Relaxed surfaces of Sr3ZrO5 (P4/mbm)

Miller indices refer to the conventional cell with roughly a = 5.6 Å, c = 9.2 Å. A slab's termination, or an adsorbate's site, needn't be the most stable one. Unless it was free, the lattice is the bulk crystal's, which may come from another functional.

A (100) slab (20 O, 12 Sr and 4 Zr atoms), relaxed in r2SCAN+rVV10:
36
Lattice="5.5776 0 0 0 9.1554 0 0 0 25.8077" pbc="T T F"
O 1.028 4.578 7.642
Zr 2.643 4.578 8.71
Sr 5.574 2.507 8.769
Sr 5.574 6.649 8.769
O 2.898 2.467 8.873
O 2.898 6.689 8.873
Sr 2.712 0 9.029
O 0.183 0 9.099
O 4.577 4.578 9.659
O 1.748 4.578 10.455
O 2.82 0 11.532
O 0.002 2.458 11.508
Sr 2.744 2.549 11.537
Zr 5.504 4.578 11.468
Sr 2.744 6.606 11.537
O 0.002 6.698 11.508
Sr 5.533 0 11.561
O 3.805 4.578 12.565
O 1.017 4.578 13.243
Sr 2.744 0 14.246
O 0.031 0 14.275
O 2.79 2.458 14.299
Sr 5.533 2.549 14.271
Zr 2.716 4.578 14.34
Sr 5.533 6.606 14.271
O 2.79 6.698 14.299
O 4.537 4.578 15.352
O 1.788 4.578 16.148
O 2.972 0 16.708
Sr 5.501 0 16.779
O 0.109 2.467 16.934
O 0.109 6.689 16.934
Sr 2.785 2.507 17.038
Sr 2.785 6.649 17.038
Zr 5.432 4.578 17.097
O 3.817 4.578 18.166

A (001) slab (20 O, 12 Sr and 4 Zr atoms), relaxed in r2SCAN+rVV10 with the first 16 atoms held:
36
Lattice="5.5776 0 0 0 5.5776 0 0 0 31.2743" pbc="T T F"
O 0 0 11.982
O 2.789 2.789 11.982
Sr 0 0 14.419
O 2.789 0 14.419
O 0 2.789 14.419
Sr 2.789 2.789 14.419
O 0 0 16.855
Sr 2.789 0 16.942
Sr 0 2.789 16.942
O 2.789 2.789 16.855
Zr 0 0 18.997
O 1.768 1.021 18.997
O 4.557 1.768 18.997
Zr 2.789 2.789 18.997
O 1.021 3.809 18.997
O 3.809 4.557 18.997
O 0 0 7.724
O 2.789 2.789 7.724
Sr 2.789 0 7.827
Sr 0 2.789 7.827
Zr 0 0 9.821
O 1.79 0.999 9.831
O 4.579 1.79 9.831
Zr 2.789 2.789 9.821
O 0.999 3.788 9.831
O 3.788 4.579 9.831
Sr 2.789 0 11.905
Sr 0 2.789 11.905
Sr 2.789 0 21.047
Sr 0 2.789 21.047
O 0 0 21.155
O 2.789 2.789 21.155
Sr 0 0 23.537
O 2.789 0 23.473
O 0 2.789 23.473
Sr 2.789 2.789 23.537

A (110) slab (30 O, 18 Sr and 6 Zr atoms), relaxed in r2SCAN+rVV10 with the first 18 atoms held:
54
Lattice="7.8879 0 0 0 9.1554 0 0 0 25.7884" pbc="T T F"
O 1.972 0 11.644
O 5.916 0 11.644
Sr 1.972 2.523 11.644
Sr 5.916 2.523 11.644
O 0.529 4.578 11.644
O 3.415 4.578 11.644
Sr 1.972 6.632 11.644
Sr 5.916 6.632 11.644
O 5.916 4.578 13.087
Sr 0 0 13.616
Sr 3.944 0 13.616
O 0 2.436 13.616
O 3.944 2.436 13.616
Zr 0 4.578 13.616
Zr 3.944 4.578 13.616
O 0 6.719 13.616
O 3.944 6.719 13.616
O 1.972 4.578 14.144
O 4.362 4.578 7.588
O 7.47 4.578 7.588
Sr 5.916 2.569 7.882
Sr 5.916 6.586 7.882
Sr 1.972 2.367 7.958
Sr 1.972 6.789 7.958
O 1.972 0 8.237
O 5.916 0 8.188
O 1.972 4.578 9.088
O 0.031 2.451 9.621
O 3.913 2.451 9.621
Zr 0.01 4.578 9.578
Zr 3.934 4.578 9.578
O 0.031 6.704 9.621
O 3.913 6.704 9.621
Sr 3.993 0 9.746
Sr 7.839 0 9.746
O 5.916 4.578 10.096
O 5.916 0 15.61
Sr 5.916 2.541 15.585
O 4.437 4.578 15.632
O 7.394 4.578 15.632
Sr 5.916 6.615 15.585
O 1.972 0 15.699
Sr 1.972 2.619 15.743
Sr 1.972 6.536 15.743
Sr 3.961 0 17.216
Sr 7.871 0 17.216
O 3.984 2.464 17.243
O 7.847 2.464 17.243
O 3.984 6.691 17.243
O 7.847 6.691 17.243
O 1.972 4.578 17.573
Zr 4.051 4.578 17.585
Zr 7.781 4.578 17.585
O 5.916 4.578 18.365

A (210) slab (50 O, 30 Sr and 10 Zr atoms), relaxed in r2SCAN+rVV10 with the first 27 atoms held:
90
Lattice="9.1554 0 0 0 12.4719 0 0 0 27.8719" pbc="T T F"
O 4.578 10.1 11.898
O 0 0 12.689
Sr 2.523 0 12.689
Sr 6.632 0 12.689
Sr 0 6.236 12.689
O 2.436 6.236 12.689
Zr 4.578 6.236 12.689
O 6.719 6.236 12.689
O 4.578 2.372 13.479
O 4.578 7.94 13.814
O 0 3.742 13.936
Sr 2.523 3.742 13.936
Sr 6.632 3.742 13.936
Sr 0 9.977 13.936
O 2.436 9.977 13.936
Zr 4.578 9.977 13.936
O 6.719 9.977 13.936
O 4.578 12.015 14.058
O 4.578 5.111 14.392
Sr 0 1.247 15.183
O 2.436 1.247 15.183
Zr 4.578 1.247 15.183
O 6.719 1.247 15.183
O 0 7.483 15.183
Sr 2.523 7.483 15.183
Sr 6.632 7.483 15.183
O 4.578 9.855 15.974
Sr 2.265 9.888 8.007
Sr 6.89 9.888 8.007
O 0 9.738 8.369
O 4.578 12.314 8.371
O 4.578 5.64 8.578
O 4.578 9.535 8.558
Zr 4.578 7.496 9.045
Sr 2.616 1.196 9.137
Sr 6.539 1.196 9.137
O 2.456 7.702 9.164
O 6.7 7.702 9.164
O 0 1.105 9.417
O 4.578 2.697 9.372
Sr 0 7.519 9.421
Zr 4.578 11.175 10.028
Sr 2.619 5.007 10.083
Sr 6.537 5.007 10.083
O 2.459 11.125 10.137
O 6.696 11.125 10.137
Sr 0 11.345 10.347
O 0 5.16 10.413
O 4.578 7.403 11
O 4.578 0.432 11.148
O 2.454 2.473 11.408
Zr 4.578 2.52 11.366
O 6.702 2.473 11.408
Sr 0 2.592 11.38
O 4.578 4.574 11.512
Sr 2.511 8.724 11.605
Sr 6.645 8.724 11.605
O 0 8.663 11.689
Sr 0 4.99 16.294
O 4.578 2.916 16.375
O 2.446 4.946 16.37
O 6.71 4.946 16.37
Zr 4.578 4.99 16.384
Sr 2.548 11.157 16.505
Sr 6.607 11.157 16.505
O 0 11.315 16.502
O 4.578 6.966 16.675
O 4.578 0.136 16.919
Sr 0 8.524 17.472
O 2.438 8.637 17.492
O 6.718 8.637 17.492
Sr 2.568 2.519 17.741
Sr 6.587 2.519 17.741
O 0 2.584 17.877
Zr 4.578 8.769 17.899
O 4.578 4.719 18.463
O 0 6.151 18.544
Sr 0 0.145 18.607
O 2.472 0.22 18.637
O 6.684 0.22 18.637
Sr 2.596 6.333 18.742
Sr 6.56 6.333 18.742
O 4.578 10.527 18.923
Zr 4.578 12.466 18.871
O 4.578 7.514 19.414
O 4.578 2.053 19.501
Sr 0 4.172 19.878
Zr 4.578 3.858 20.184
O 2.565 4.266 20.262
O 6.59 4.266 20.262
